Crystal record: Tl2LiCrH6 (P-3m1)

This crystal was derived from Rb2LiCrH6 (P-3m1; itself a constructed crystal) by replacing Rb by Tl.

How was it computed?
Structure relaxed by PBEsol in the program VASP. Also run on that structure: the hybrid HSE06 (VASP).

Computing times, on virtual CPUs of a shared Intel Xeon server
Method | k-points | One run
PBEsol (VASP) | 5×5×6 | not given
mTASK (VASP) | 5×5×6 | not given
MS2 (GPAW) | 5×5×6 | 96 s on 6 CPUs
CAM-B3LYP (VASP) | 3×3×3 | not given
HSE06 (VASP) | 3×3×3 | not given
PBEsol+DMFT (w2dynamics) | 8×8×8 | not given
One run is the wall time to compute the 10-atom cell from scratch, at fixed geometry with those k-points, plus any analysis of its bands, orbitals and charges, which differs between methods. DMFT's k-points and times are for primitive cells, which can have fewer atoms, and one run covers its bands and all the iterations of its loop.

Spin-orbit coupling is left out of the properties listed below, though the crystal holds Tl. Bulk Tl2LiCrH6 was computed with parallel spins. At its relaxed geometry under PBEsol, one antiparallel start ends within 15 meV per magnetic atom, so the true order is left open.

Where are the atoms?
The crystal is trigonal (P-3m1). Its primitive cell in fractional coordinates:
a, b, c = 5.377, 5.377, 4.982 Å; α, β, γ = 90°, 90°, 120°
H 0.1464 0.8536 0.7101
H 0.8536 0.1464 0.2899
H 0.1464 0.2929 0.7101
H 0.8536 0.7071 0.2899
H 0.7071 0.8536 0.7101
H 0.2929 0.1464 0.2899
Li 0 0 0
Cr 0 0 0.5
Tl 0.3333 0.6667 0.2547
Tl 0.6667 0.3333 0.7453

What does the calculation predict?
Band gap (eV): PBEsol gives 0.13, HSE06 gives 1.17
Formation energy (eV/atom): PBEsol gives 0.099
Spin moment per atom (μB): PBEsol gives 0.30, HSE06 gives 0.30
Volume per atom (Å³): PBEsol gives 12.48

The PBEsol gap is so narrow that the bands may be crossed or inverted. In GPAW, PBEsol gives a band gap of 0.00 eV. CAM-B3LYP typically makes a semiconductor's gap 2.5 eV too wide. The hybrid CAM-B3LYP in the program VASP disagrees on the band gap, giving 3.98 eV. mTASK in the program VASP disagrees on the band gap, giving 2.70 eV. Dynamical mean-field theory (PBEsol+DMFT in w2dynamics; U = 4.5 eV and J = 0.7 eV on Cr d) describes the paramagnet at 600 K. Such results depend on U and J, and a gap is typically 0.6 eV off. The paramagnet is an insulator, whose states are 4% Cr d just below the gap and 56% just above. It has a gap of about 0.8 eV and unscreened d moments of up to 3.1 μB.

What is known of its stability?
At 0 K, PBEsol finds no imaginary vibration at the zone centre, though PBEsol in the program GPAW finds almost no stiffness against one strain. In PBEsol it is unstable against its elements.